Relaxed point defects in Ru2Si3 (Pbcn)

Each is one defect in a periodic cell, named by the atoms that it adds and removes. Nearby atoms may have rearranged, and its site needn't be the most stable one. Unless it was free, the lattice is the bulk crystal's, which may come from another functional.

One Ru vacancy (Ru31Si48, charge +2), relaxed in r2SCAN:
79
Lattice="0 8.9462 -5.5363 0 8.9462 5.5363 11.0841 0 0" pbc="T T T"
Si 1.849 8.438 -5.098
Si 7.038 8.068 -4.955
Ru 5.54 9.646 -4.153
Ru 2.695 10.629 -4.236
Ru 8.386 10.629 -4.07
Si 4.044 8.066 -3.35
Si 9.231 8.438 -3.207
Si 4.725 11.59 -3.08
Si 0.796 6.868 -2.86
Si 6.366 6.35 -2.453
Si 10.2 10.735 -2.461
Si 3.552 5.058 -2.319
Si 2.011 9.512 -2.29
Si 3.568 14.005 -2.302
Si 9.488 5.249 -2.183
Si 7.025 9.858 -2.196
Si 9.544 14.258 -2.221
Ru 2.818 2.823 -1.457
Ru 11.057 8.609 -1.49
Ru 2.797 11.787 -1.451
Ru 5.539 4.134 -1.389
Ru 2.714 7.276 -1.443
Ru 5.531 8.285 -1.386
Ru 11.078 12.703 -1.421
Ru 5.543 13.081 -1.382
Ru 8.282 2.841 -1.317
Ru 0.003 3.756 -1.347
Ru 8.362 7.281 -1.311
Ru 8.262 11.769 -1.312
Si 4.09 9.923 -0.583
Si 1.592 14.196 -0.586
Si 7.512 5.059 -0.467
Si 1.537 5.312 -0.548
Si 9.057 9.503 -0.477
Si 7.529 14.004 -0.449
Si 0.88 1.788 -0.309
Si 4.716 6.325 -0.336
Si 0.824 10.77 -0.344
Si 4.715 15.296 -0.316
Si 10.285 15.814 0.091
Si 6.355 2.645 0.311
Si 10.263 7.119 0.306
Si 6.356 11.583 0.302
Si 3.569 3.919 0.487
Si 2.03 8.394 0.522
Si 3.555 12.873 0.513
Si 9.645 3.53 0.615
Si 6.965 7.997 0.57
Si 9.684 12.407 0.57
Ru 2.822 6.166 1.312
Ru 2.721 10.638 1.31
Ru 2.773 15.175 1.311
Ru 5.54 4.857 1.385
Ru 11.082 5.186 1.384
Ru 11.082 9.302 1.383
Ru 5.54 9.647 1.383
Ru 5.54 13.82 1.384
Ru 11.082 14.064 1.383
Ru 8.259 6.166 1.455
Ru 8.358 10.639 1.457
Ru 8.308 15.175 1.456
Si 1.435 3.529 2.152
Si 4.114 7.997 2.197
Si 9.05 8.394 2.244
Si 1.395 12.406 2.197
Si 7.512 3.92 2.28
Si 7.526 12.873 2.255
Si 0.818 7.119 2.461
Si 4.723 11.583 2.465
Si 6.365 6.326 3.103
Si 10.255 10.771 3.112
Si 2.024 9.502 3.245
Si 6.99 9.924 3.35
Ru 2.719 7.281 4.078
Ru 8.367 7.276 4.21
Ru 5.549 8.285 4.153
Ru 0.023 8.609 4.257
Si 4.055 9.858 4.963
Si 9.07 9.512 5.057

One Ru vacancy (Ru31Si48, charge -2), relaxed in r2SCAN:
79
Lattice="0 8.9462 -5.5363 0 8.9462 5.5363 11.0841 0 0" pbc="T T T"
Si 1.691 8.44 -5.015
Ru 5.54 9.588 -4.153
Ru 2.703 10.657 -4.25
Ru 8.378 10.657 -4.056
Si 4.092 7.943 -3.369
Si 9.39 8.44 -3.29
Si 0.836 7.232 -3.192
Si 4.738 11.551 -3.089
Si 6.4 6.302 -2.468
Si 10.196 10.742 -2.432
Si 3.548 5.024 -2.258
Si 2.003 9.509 -2.328
Si 3.529 13.986 -2.282
Si 9.6 5.376 -2.2
Si 7.147 9.694 -2.221
Ru 2.838 2.774 -1.464
Ru 2.722 7.29 -1.451
Ru 2.813 11.746 -1.473
Ru 0.005 3.777 -1.355
Ru 5.551 4.116 -1.376
Ru 5.543 8.24 -1.391
Ru 11.08 8.643 -1.415
Ru 11.076 12.723 -1.414
Ru 5.529 13.062 -1.392
Ru 8.268 2.8 -1.296
Ru 8.379 7.314 -1.325
Ru 8.242 11.72 -1.305
Si 1.414 5.47 -0.592
Si 4.049 9.839 -0.591
Si 1.481 14.323 -0.569
Si 7.551 5.04 -0.487
Si 7.532 13.971 -0.511
Si 9.09 9.518 -0.445
Si 0.884 1.796 -0.337
Si 4.717 6.301 -0.336
Si 0.82 10.796 -0.33
Si 4.681 15.248 -0.301
Si 6.342 2.604 0.32
Si 10.26 7.135 0.317
Si 6.352 11.562 0.306
Si 10.245 16.178 0.423
Si 3.549 3.915 0.479
Si 2.007 8.398 0.496
Si 3.564 12.837 0.472
Si 9.646 3.527 0.606
Si 6.966 7.971 0.57
Si 9.547 12.59 0.57
Si 6.989 16.89 0.6
Ru 2.812 6.153 1.316
Ru 2.72 10.639 1.297
Ru 2.826 14.991 1.324
Ru 5.54 4.842 1.383
Ru -0.001 5.186 1.384
Ru 11.082 9.304 1.383
Ru 5.54 9.615 1.384
Ru 5.54 13.746 1.383
Ru -0.001 14.135 1.384
Ru 8.255 14.99 1.442
Ru 8.268 6.153 1.452
Ru 8.361 10.64 1.471
Si 1.435 3.527 2.161
Si 4.114 7.972 2.198
Si 1.534 12.589 2.198
Si 7.531 3.915 2.288
Si 9.073 8.398 2.271
Si 7.516 12.837 2.296
Si 0.82 7.136 2.451
Si 4.729 11.563 2.461
Si 6.363 6.301 3.103
Si 10.261 10.796 3.098
Si 1.99 9.518 3.212
Si 9.667 5.47 3.359
Si 7.031 9.84 3.359
Ru 2.701 7.314 4.093
Ru 8.359 7.29 4.218
Ru 5.537 8.241 4.158
Ru 0.001 8.643 4.183
Si 3.933 9.694 4.988
Si 9.078 9.509 5.095

One Ru vacancy (Ru31Si48, charge -4), loosely relaxed in r2SCAN:
79
Lattice="0 8.9462 -5.5363 0 8.9462 5.5363 11.0841 0 0" pbc="T T T"
Si 1.984 8.379 -5.074
Ru 0.001 9.293 -4.156
Ru 5.543 9.621 -4.156
Ru 2.681 10.626 -4.239
Ru 8.406 10.625 -4.072
Si 4.046 8.027 -3.337
Si 9.103 8.379 -3.237
Si 0.83 7.114 -3.088
Si 4.679 11.597 -3.126
Si 6.358 6.289 -2.443
Si 10.273 10.796 -2.42
Si 1.977 9.519 -2.284
Si 3.512 13.943 -2.283
Si 3.471 5.017 -2.208
Si 9.651 5.41 -2.198
Si 7.012 9.857 -2.208
Ru 2.848 2.745 -1.483
Ru 0.024 3.78 -1.479
Ru 2.805 11.735 -1.464
Ru 5.55 4.113 -1.389
Ru 2.707 7.27 -1.445
Ru 5.537 8.247 -1.388
Ru 11.062 8.617 -1.394
Ru 5.536 13.058 -1.384
Ru 8.281 2.788 -1.311
Ru 8.357 7.242 -1.315
Ru 8.238 11.691 -1.291
Ru 11.062 12.726 -1.296
Si 4.08 9.884 -0.597
Si 7.615 13.963 -0.567
Si 1.443 14.348 -0.577
Si 7.577 4.997 -0.493
Si 9.086 9.471 -0.473
Si 0.813 1.851 -0.355
Si 1.021 5.681 -0.362
Si 4.707 6.274 -0.329
Si 0.809 10.768 -0.306
Si 4.729 15.235 -0.331
Si 6.363 11.58 0.32
Si 10.258 16.059 0.312
Si 6.408 2.651 0.351
Si 10.299 7.018 0.37
Si 3.438 3.917 0.486
Si 2.026 8.368 0.507
Si 3.554 12.844 0.468
Si 9.925 3.674 0.643
Si 6.997 7.986 0.577
Si 9.557 12.548 0.58
Si 7.042 16.974 0.563
Ru 2.803 6.123 1.313
Ru 2.727 10.609 1.301
Ru 2.822 15.071 1.321
Ru 5.543 4.793 1.381
Ru 8.283 6.123 1.449
Ru 0.001 9.228 1.381
Ru 5.544 9.622 1.381
Ru 5.544 13.76 1.381
Ru 0.002 14.124 1.381
Ru 8.265 15.071 1.44
Ru 8.359 10.609 1.461
Si 1.162 3.675 2.118
Si 4.09 7.986 2.185
Si 1.529 12.546 2.181
Si 7.65 3.917 2.275
Si 9.059 8.369 2.255
Si 7.534 12.845 2.295
Si 0.788 7.018 2.394
Si 4.724 11.58 2.442
Si 10.065 5.68 3.125
Si 6.38 6.273 3.091
Si 10.277 10.768 3.068
Si 2 9.471 3.234
Si 7.006 9.884 3.359
Ru 2.73 7.241 4.077
Ru 8.38 7.269 4.207
Ru 5.549 8.247 4.151
Ru 0.024 8.618 4.157
Si 9.11 9.519 5.045
Si 4.074 9.856 4.97

One Ru vacancy (Ru31Si48, charge -1, atomic moments summing to 0.8 μB), relaxed in r2SCAN:
79
Lattice="0 8.9462 -5.5363 0 8.9462 5.5363 11.0841 0 0" pbc="T T T"
Si 1.699 8.437 -5.03
Ru 5.54 9.591 -4.153
Ru 2.688 10.641 -4.244
Ru 8.392 10.641 -4.061
Si 4.098 7.947 -3.362
Si 9.382 8.437 -3.275
Si 0.808 7.186 -3.143
Si 4.734 11.553 -3.089
Si 6.396 6.309 -2.46
Si 10.204 10.736 -2.431
Si 3.544 5.032 -2.265
Si 2.005 9.512 -2.305
Si 3.531 13.984 -2.284
Si 9.602 5.37 -2.189
Si 7.132 9.716 -2.217
Ru 2.835 2.779 -1.462
Ru 2.81 11.751 -1.469
Ru 0.007 3.773 -1.356
Ru 5.55 4.12 -1.381
Ru 2.72 7.288 -1.449
Ru 5.542 8.245 -1.388
Ru 11.075 8.637 -1.41
Ru 11.074 12.719 -1.413
Ru 5.531 13.066 -1.388
Ru 8.27 2.805 -1.3
Ru 8.38 7.31 -1.326
Ru 8.245 11.725 -1.308
Si 1.42 5.459 -0.586
Si 4.052 9.848 -0.588
Si 1.478 14.316 -0.58
Si 7.549 5.038 -0.485
Si 7.537 13.978 -0.504
Si 9.083 9.517 -0.446
Si 0.876 1.79 -0.338
Si 4.717 6.302 -0.332
Si 0.817 10.798 -0.322
Si 4.685 15.255 -0.309
Si 6.346 2.607 0.32
Si 10.262 7.131 0.321
Si 6.352 11.566 0.305
Si 10.273 16.133 0.374
Si 3.547 3.911 0.481
Si 2.012 8.397 0.502
Si 3.562 12.848 0.477
Si 9.647 3.524 0.606
Si 6.962 7.97 0.571
Si 9.556 12.573 0.566
Si 6.983 16.894 0.592
Ru 2.813 6.151 1.317
Ru 2.721 10.644 1.298
Ru 2.8 15.03 1.322
Ru 5.54 4.837 1.384
Ru 11.083 5.182 1.384
Ru 11.082 9.3 1.384
Ru 5.54 9.622 1.383
Ru 5.54 13.772 1.384
Ru 11.083 14.123 1.383
Ru 8.281 15.029 1.445
Ru 8.267 6.151 1.451
Ru 8.36 10.644 1.469
Si 1.434 3.524 2.161
Si 4.118 7.97 2.197
Si 1.524 12.573 2.201
Si 7.533 3.911 2.286
Si 9.069 8.397 2.265
Si 7.518 12.848 2.29
Si 0.819 7.131 2.447
Si 4.728 11.566 2.463
Si 6.364 6.302 3.1
Si 10.263 10.798 3.09
Si 1.997 9.517 3.214
Si 9.661 5.458 3.353
Si 7.028 9.848 3.355
Ru 2.701 7.31 4.093
Ru 8.361 7.288 4.216
Ru 5.538 8.245 4.155
Ru 0.005 8.637 4.177
Si 3.949 9.716 4.985
Si 9.075 9.512 5.072

One Ru vacancy (Ru31Si48, charge -3, atomic moments summing to 0.8 μB), relaxed in r2SCAN:
79
Lattice="0 8.9462 -5.5363 0 8.9462 5.5363 11.0841 0 0" pbc="T T T"
Si 1.989 8.379 -5.067
Ru 0.001 9.283 -4.156
Ru 5.543 9.611 -4.155
Ru 2.704 10.625 -4.227
Ru 8.384 10.625 -4.084
Si 4.042 8.022 -3.332
Si 9.098 8.379 -3.244
Si 0.828 7.108 -3.09
Si 4.702 11.586 -3.117
Si 6.346 6.295 -2.467
Si 10.283 10.816 -2.471
Si 1.975 9.51 -2.286
Si 3.562 13.966 -2.254
Si 3.455 5.01 -2.202
Si 9.657 5.427 -2.2
Si 7.016 9.84 -2.21
Ru 2.838 2.738 -1.472
Ru 2.82 11.728 -1.454
Ru 0.001 3.79 -1.411
Ru 5.53 4.102 -1.389
Ru 2.701 7.261 -1.435
Ru 5.534 8.239 -1.388
Ru 11.062 8.614 -1.397
Ru 0.001 12.737 -1.363
Ru 5.556 13.048 -1.383
Ru 8.267 2.782 -1.32
Ru 8.348 7.244 -1.323
Ru 8.249 11.684 -1.303
Si 4.089 9.876 -0.586
Si 7.631 13.956 -0.572
Si 1.431 14.371 -0.575
Si 7.525 5.02 -0.521
Si 9.092 9.478 -0.486
Si 1.015 5.697 -0.355
Si 0.804 1.87 -0.303
Si 4.701 6.273 -0.33
Si 0.807 10.769 -0.325
Si 4.74 15.242 -0.307
Si 6.385 2.639 0.343
Si 6.369 11.566 0.323
Si 10.258 16.054 0.316
Si 10.296 7.032 0.361
Si 3.481 3.907 0.463
Si 2.025 8.368 0.512
Si 3.544 12.839 0.485
Si 9.62 3.785 0.555
Si 6.995 7.974 0.573
Si 9.578 12.527 0.556
Si 7.045 16.968 0.558
Ru 2.792 6.096 1.33
Ru 2.724 10.605 1.306
Ru 2.816 15.063 1.329
Ru 5.544 4.796 1.379
Ru 8.293 6.096 1.431
Ru 0.002 9.243 1.381
Ru 5.542 9.608 1.382
Ru 5.544 13.75 1.38
Ru 0.002 14.106 1.381
Ru 8.27 15.063 1.433
Ru 8.363 10.605 1.456
Si 1.467 3.785 2.207
Si 4.092 7.972 2.189
Si 9.061 8.368 2.25
Si 1.509 12.527 2.206
Si 7.605 3.907 2.299
Si 7.543 12.839 2.277
Si 0.791 7.032 2.402
Si 4.718 11.568 2.44
Si 10.071 5.697 3.117
Si 6.385 6.272 3.092
Si 10.281 10.769 3.086
Si 1.995 9.478 3.248
Si 6.997 9.877 3.348
Ru 2.739 7.244 4.085
Ru 5.554 8.239 4.149
Ru 8.385 7.261 4.196
Ru 0.024 8.614 4.16
Si 9.111 9.51 5.047
Si 4.07 9.839 4.972

One Si vacancy (Ru32Si47, charge +2), loosely relaxed in r2SCAN:
79
Lattice="0 8.9462 -5.5363 0 8.9462 5.5363 11.0841 0 0" pbc="T T T"
Si 1.981 8.384 -5.072
Ru 11.023 9.267 -4.192
Ru 2.717 10.591 -4.186
Ru 5.536 9.601 -4.147
Ru 8.347 10.619 -4.083
Si 4.254 7.815 -3.385
Si 1.409 12.419 -3.353
Si 9.049 8.379 -3.288
Si 0.866 7.174 -3.111
Si 4.702 11.497 -3.002
Si 10.272 10.762 -2.47
Si 6.407 6.306 -2.434
Si 3.562 5.051 -2.27
Si 3.529 13.958 -2.308
Si 9.585 5.339 -2.2
Si 7.012 9.895 -2.178
Ru 2.76 7.289 -1.49
Ru 2.824 2.792 -1.419
Ru 0.014 3.793 -1.385
Ru 5.554 4.126 -1.394
Ru 5.565 8.257 -1.384
Ru 0.102 8.64 -1.403
Ru 2.763 11.737 -1.439
Ru 11.072 12.721 -1.389
Ru 5.522 13.051 -1.383
Ru 8.273 2.807 -1.314
Ru 8.42 7.292 -1.32
Ru 8.268 11.754 -1.314
Si 1.499 5.406 -0.598
Si 3.935 9.762 -0.634
Si 1.447 14.359 -0.598
Si 4.061 0.911 -0.542
Si 7.531 5.042 -0.472
Si 9.181 9.543 -0.473
Si 7.507 14.001 -0.509
Si 4.714 15.244 -0.368
Si 0.814 1.848 -0.291
Si 4.737 6.332 -0.287
Si 0.796 10.952 -0.105
Si 6.352 2.628 0.324
Si 10.276 7.138 0.299
Si 6.352 11.556 0.288
Si 10.269 16.043 0.29
Si 1.953 8.393 0.41
Si 3.548 3.878 0.526
Si 3.578 12.833 0.463
Si 9.583 3.577 0.572
Si 7.073 8.087 0.563
Si 9.515 12.605 0.584
Si 7.013 16.96 0.551
Ru 2.824 6.152 1.293
Ru 2.734 10.633 1.332
Ru 2.818 15.063 1.293
Ru 5.543 4.813 1.38
Ru 0.004 5.156 1.361
Ru 8.282 6.152 1.444
Ru 11.08 9.301 1.371
Ru 5.536 9.635 1.366
Ru 5.547 13.796 1.372
Ru 0.013 14.121 1.383
Ru 8.274 15.073 1.447
Ru 8.355 10.624 1.455
Si 4.039 8.055 2.168
Si 1.528 12.558 2.226
Si 7.533 3.904 2.281
Si 9.095 8.388 2.288
Si 7.496 12.83 2.289
Si 0.837 7.093 2.439
Si 4.731 11.566 2.467
Si 6.362 6.339 3.035
Si 10.266 10.798 3.08
Si 9.624 5.407 3.332
Si 2.003 9.514 3.264
Si 7.005 9.876 3.335
Ru 2.723 7.261 4.064
Ru 5.535 8.267 4.132
Ru 0.005 8.597 4.121
Ru 8.364 7.268 4.216
Si 9.113 9.518 5.055

One Si vacancy (Ru32Si47, charge -2), loosely relaxed in r2SCAN:
79
Lattice="0 8.9462 -5.5363 0 8.9462 5.5363 11.0841 0 0" pbc="T T T"
Si 1.995 8.378 -5.075
Ru 0.001 9.285 -4.188
Ru 5.561 9.644 -4.153
Ru 2.74 10.606 -4.211
Ru 8.376 10.63 -4.072
Si 3.973 8.166 -3.327
Si 9.114 8.374 -3.263
Si 1.446 12.447 -3.301
Si 0.857 7.089 -3.108
Si 4.738 11.581 -3.064
Si 6.347 6.332 -2.46
Si 10.302 10.757 -2.453
Si 3.519 5.03 -2.319
Si 3.586 14.007 -2.325
Si 9.729 5.506 -2.179
Si 1.939 9.649 -2.163
Si 7.084 9.822 -2.175
Si 9.609 14.225 -2.168
Ru 2.724 7.275 -1.465
Ru 2.87 11.82 -1.47
Ru 2.807 2.815 -1.447
Ru 11.081 3.782 -1.397
Ru 5.54 4.127 -1.392
Ru 5.548 8.278 -1.386
Ru 0 8.573 -1.447
Ru 5.575 13.078 -1.405
Ru 8.257 2.783 -1.3
Ru 8.364 7.284 -1.314
Ru 8.286 11.758 -1.301
Ru 11.075 12.648 -1.3
Si 4.099 0.961 -0.584
Si 1.557 5.31 -0.596
Si 4.07 9.904 -0.593
Si 7.55 5.05 -0.508
Si 7.514 14.014 -0.497
Si 1.619 14.175 -0.547
Si 9.205 9.569 -0.445
Si 0.831 1.843 -0.315
Si 4.704 6.331 -0.337
Si 4.727 15.267 -0.334
Si 6.368 2.644 0.326
Si 10.304 7.131 0.326
Si 6.36 11.596 0.318
Si 10.315 16.015 0.292
Si 1.927 8.471 0.395
Si 3.547 3.911 0.501
Si 9.594 3.584 0.562
Si 7.024 8.028 0.575
Si 9.459 12.64 0.628
Si 3.483 12.839 0.59
Si 6.994 16.934 0.568
Ru 2.818 6.175 1.293
Ru 2.79 10.588 1.337
Ru 2.857 15.147 1.296
Ru 5.551 4.842 1.365
Ru 0.011 5.143 1.409
Ru 11.076 9.333 1.401
Ru 5.565 9.642 1.377
Ru 5.553 13.788 1.365
Ru 0.037 14.057 1.379
Ru 8.296 6.134 1.453
Ru 8.35 10.636 1.469
Ru 8.302 15.067 1.458
Si 1.046 12.003 2.002
Si 3.966 8.15 2.163
Si 7.519 3.901 2.293
Si 9.107 8.38 2.274
Si 7.502 12.856 2.325
Si 0.838 7.134 2.416
Si 4.709 11.577 2.458
Si 6.369 6.341 3.053
Si 10.21 10.734 3.143
Si 2.013 9.511 3.271
Si 7.001 9.88 3.338
Ru 2.73 7.253 4.066
Ru 5.554 8.269 4.143
Ru 0.012 8.594 4.143
Ru 8.394 7.242 4.226
Si 9.095 9.474 5.085

One Si vacancy (Ru32Si47, charge +1, atomic moments summing to 0.9 μB), relaxed in r2SCAN:
79
Lattice="0 8.9462 -5.5363 0 8.9462 5.5363 11.0841 0 0" pbc="T T T"
Si 1.992 8.385 -5.052
Ru 11.027 9.265 -4.194
Ru 2.71 10.597 -4.208
Ru 5.534 9.604 -4.147
Ru 8.347 10.619 -4.084
Si 4.234 7.837 -3.383
Si 1.425 12.427 -3.35
Si 9.052 8.379 -3.287
Si 0.859 7.163 -3.114
Si 4.679 11.512 -3.021
Si 10.283 10.757 -2.472
Si 6.404 6.305 -2.432
Si 3.562 5.052 -2.269
Si 3.529 13.964 -2.303
Si 9.594 5.347 -2.201
Si 7.004 9.9 -2.181
Ru 2.758 7.284 -1.486
Ru 2.821 2.798 -1.428
Ru 0.012 3.791 -1.387
Ru 5.555 4.124 -1.394
Ru 5.559 8.261 -1.389
Ru 0.092 8.626 -1.404
Ru 2.77 11.763 -1.425
Ru 11.073 12.715 -1.391
Ru 5.527 13.052 -1.387
Ru 8.273 2.803 -1.314
Ru 8.418 7.289 -1.32
Ru 8.269 11.751 -1.317
Si 4.054 0.904 -0.552
Si 1.498 5.401 -0.592
Si 3.93 9.771 -0.634
Si 1.454 14.351 -0.597
Si 7.536 5.038 -0.472
Si 9.178 9.541 -0.476
Si 7.509 14 -0.507
Si 4.718 15.242 -0.365
Si 0.814 1.841 -0.299
Si 4.734 6.332 -0.292
Si 0.808 10.947 -0.113
Si 6.351 2.628 0.325
Si 10.282 7.126 0.302
Si 6.35 11.557 0.288
Si 10.272 16.046 0.296
Si 1.953 8.395 0.411
Si 3.54 3.879 0.526
Si 3.583 12.836 0.479
Si 9.601 3.561 0.576
Si 7.066 8.086 0.562
Si 9.519 12.6 0.579
Si 7.011 16.958 0.554
Ru 2.824 6.157 1.297
Ru 2.735 10.63 1.339
Ru 2.816 15.066 1.298
Ru 5.542 4.817 1.377
Ru 0.005 5.153 1.369
Ru 8.278 6.155 1.444
Ru 11.08 9.301 1.367
Ru 5.536 9.637 1.367
Ru 5.55 13.797 1.374
Ru 0.013 14.117 1.378
Ru 8.276 15.072 1.447
Ru 8.356 10.624 1.454
Si 4.036 8.063 2.175
Si 1.536 12.568 2.219
Si 7.533 3.906 2.277
Si 9.094 8.388 2.287
Si 7.5 12.832 2.289
Si 0.838 7.095 2.437
Si 4.733 11.57 2.465
Si 6.358 6.337 3.041
Si 10.268 10.794 3.079
Si 9.626 5.406 3.333
Si 1.997 9.512 3.268
Si 7.008 9.868 3.336
Ru 2.724 7.264 4.071
Ru 5.537 8.264 4.14
Ru 0 8.588 4.117
Ru 8.362 7.266 4.215
Si 9.111 9.51 5.054

One Si vacancy (Ru32Si47, charge -1, atomic moments summing to 0.9 μB), loosely relaxed in r2SCAN:
79
Lattice="0 8.9462 -5.5363 0 8.9462 5.5363 11.0841 0 0" pbc="T T T"
Si 2.008 8.38 -5.069
Ru 11.082 9.275 -4.197
Ru 5.56 9.643 -4.152
Ru 2.737 10.607 -4.211
Ru 8.374 10.628 -4.072
Si 3.986 8.149 -3.33
Si 9.102 8.374 -3.272
Si 1.445 12.442 -3.3
Si 0.859 7.097 -3.113
Si 4.734 11.578 -3.06
Si 6.346 6.33 -2.462
Si 10.295 10.755 -2.461
Si 3.529 5.032 -2.32
Si 3.586 14.006 -2.325
Si 9.726 5.504 -2.183
Si 1.941 9.649 -2.159
Si 7.064 9.838 -2.179
Si 9.599 14.215 -2.166
Ru 2.721 7.271 -1.47
Ru 2.864 11.816 -1.465
Ru 2.804 2.819 -1.445
Ru 11.078 3.79 -1.384
Ru 5.539 4.122 -1.389
Ru 5.545 8.277 -1.388
Ru 11.078 8.578 -1.431
Ru 5.573 13.076 -1.403
Ru 8.255 2.782 -1.299
Ru 8.363 7.279 -1.318
Ru 8.287 11.758 -1.301
Ru 11.074 12.646 -1.306
Si 4.128 0.99 -0.578
Si 1.566 5.304 -0.593
Si 4.076 9.908 -0.589
Si 7.546 5.047 -0.508
Si 9.162 9.546 -0.462
Si 7.511 14.013 -0.495
Si 1.612 14.176 -0.548
Si 0.826 1.852 -0.304
Si 4.705 6.329 -0.338
Si 4.724 15.265 -0.332
Si 6.369 2.644 0.328
Si 10.299 7.09 0.294
Si 6.363 11.592 0.319
Si 10.313 16.022 0.283
Si 1.937 8.467 0.381
Si 3.547 3.912 0.507
Si 9.581 3.59 0.567
Si 7.009 8.01 0.575
Si 9.458 12.642 0.627
Si 3.49 12.833 0.584
Si 6.988 16.925 0.569
Ru 2.815 6.181 1.294
Ru 2.778 10.574 1.348
Ru 2.854 15.14 1.297
Ru 5.55 4.845 1.368
Ru 0.008 5.142 1.415
Ru 11.079 9.393 1.35
Ru 5.564 9.636 1.377
Ru 5.55 13.784 1.369
Ru 0.035 14.06 1.38
Ru 8.299 6.137 1.452
Ru 8.359 10.632 1.467
Ru 8.301 15.063 1.457
Si 1.112 12.066 2.061
Si 3.978 8.135 2.169
Si 7.513 3.899 2.295
Si 9.125 8.381 2.278
Si 7.499 12.85 2.326
Si 0.841 7.118 2.423
Si 4.713 11.574 2.455
Si 6.368 6.341 3.058
Si 10.217 10.754 3.139
Si 2.039 9.511 3.306
Si 7.004 9.878 3.338
Ru 2.725 7.25 4.067
Ru 5.551 8.271 4.145
Ru 0.002 8.604 4.104
Ru 8.395 7.243 4.224
Si 9.093 9.478 5.08

One interstitial Ru atom (Ru33Si48, charge +2), loosely relaxed in r2SCAN:
81
Lattice="0 8.9462 -5.5363 0 8.9462 5.5363 11.0841 0 0" pbc="T T T"
Si 2.026 8.333 -5.037
Ru 0.002 9.044 -4.153
Ru 5.545 9.625 -4.153
Ru 2.71 10.655 -4.245
Ru 8.379 10.656 -4.061
Si 4.104 7.989 -3.34
Si 9.062 8.333 -3.269
Si 4.718 11.566 -3.085
Si 0.846 7.03 -3.039
Si 6.34 6.329 -2.485
Si 3.541 5.019 -2.292
Si 1.991 9.512 -2.301
Si 10.181 10.606 -2.329
Si 3.662 14.05 -2.261
Si 9.576 5.345 -2.2
Si 7.017 9.863 -2.202
Si 9.588 14.32 -2.187
Ru 2.814 2.78 -1.476
Ru 2.732 7.256 -1.458
Ru 2.841 11.763 -1.461
Ru 0.031 12.717 -1.46
Ru 5.516 4.098 -1.383
Ru 5.54 8.261 -1.388
Ru 0.016 8.595 -1.361
Ru 5.573 13.044 -1.387
Ru 8.248 2.817 -1.309
Ru 11.057 3.77 -1.31
Ru 8.344 7.26 -1.311
Ru 8.275 11.726 -1.293
Si 4.072 0.918 -0.568
Si 1.503 5.371 -0.583
Si 4.093 9.887 -0.59
Si 1.513 14.29 -0.57
Si 7.427 5.104 -0.51
Si 7.548 13.966 -0.479
Si 0.907 1.659 -0.44
Si 9.063 9.458 -0.432
Si 4.717 6.313 -0.331
Si 0.856 10.805 -0.321
Si 4.748 15.275 -0.285
Si 6.371 2.62 0.315
Si 10.243 7.172 0.332
Si 6.362 11.562 0.325
Si 10.242 15.976 0.269
Si 3.619 3.884 0.429
Si 9.365 3.923 0.523
Si 1.996 8.399 0.462
Si 3.557 12.839 0.494
Si 6.981 7.988 0.585
Si 9.645 12.45 0.56
Si 6.981 16.93 0.571
Ru 2.821 6.12 1.315
Ru 2.735 10.619 1.298
Ru 2.839 15.073 1.309
Ru 0.003 2.692 1.383
Ru 5.544 4.851 1.383
Ru 0.002 5.311 1.383
Ru 0.002 9.333 1.382
Ru 5.544 9.615 1.383
Ru 5.544 13.765 1.383
Ru 0.002 14.061 1.384
Ru 8.267 6.12 1.451
Ru 8.354 10.62 1.469
Ru 8.25 15.072 1.458
Si 1.724 3.924 2.245
Si 4.106 7.989 2.182
Si 1.441 12.447 2.207
Si 7.469 3.884 2.338
Si 9.092 8.399 2.305
Si 7.531 12.839 2.273
Si 0.845 7.173 2.434
Si 4.726 11.561 2.442
Si 6.371 6.314 3.098
Si 10.233 10.804 3.088
Si 2.025 9.458 3.198
Si 6.996 9.885 3.356
Ru 2.744 7.26 4.077
Ru 11.072 8.594 4.129
Ru 8.356 7.257 4.224
Ru 5.547 8.26 4.155
Si 9.097 9.512 5.069
